Relaxed structures: RbAlH4

In RbAlH4, every Rb atom was replaced by Na, K, Cs or Tl. Each began in the structure of RbAlH4, and the atoms and the lattice relaxed within its symmetry.

RbAlH4 (I-4m2), unstable to distortion according to a learned potential, relaxed in PBE (GPAW):
{"group": "I-4m2", "cell": {"a": 7.062, "c": 4.34}, "sites": [["Al", "2b", 0, 0, 0.5], ["H", "8i", 0, 0.193, 0.7097], ["Rb", "2c", 0, 0.5, 0.25]]}

KAlH4 (I-4m2), unstable to distortion according to a learned potential, relaxed in PBE (GPAW):
{"group": "I-4m2", "cell": {"a": 6.896, "c": 4.063}, "sites": [["Al", "2b", 0, 0, 0.5], ["H", "8i", 0, 0.1998, 0.7185], ["K", "2c", 0, 0.5, 0.25]]}

CsAlH4 (I-4m2), held on the lattice of RbAlH4, relaxed in PBE (GPAW):
{"group": "I-4m2", "cell": {"a": 7.062, "c": 4.34}, "sites": [["Al", "2b", 0, 0, 0.5], ["Cs", "2c", 0, 0.5, 0.25], ["H", "8i", 0, 0.1898, 0.7152]]}
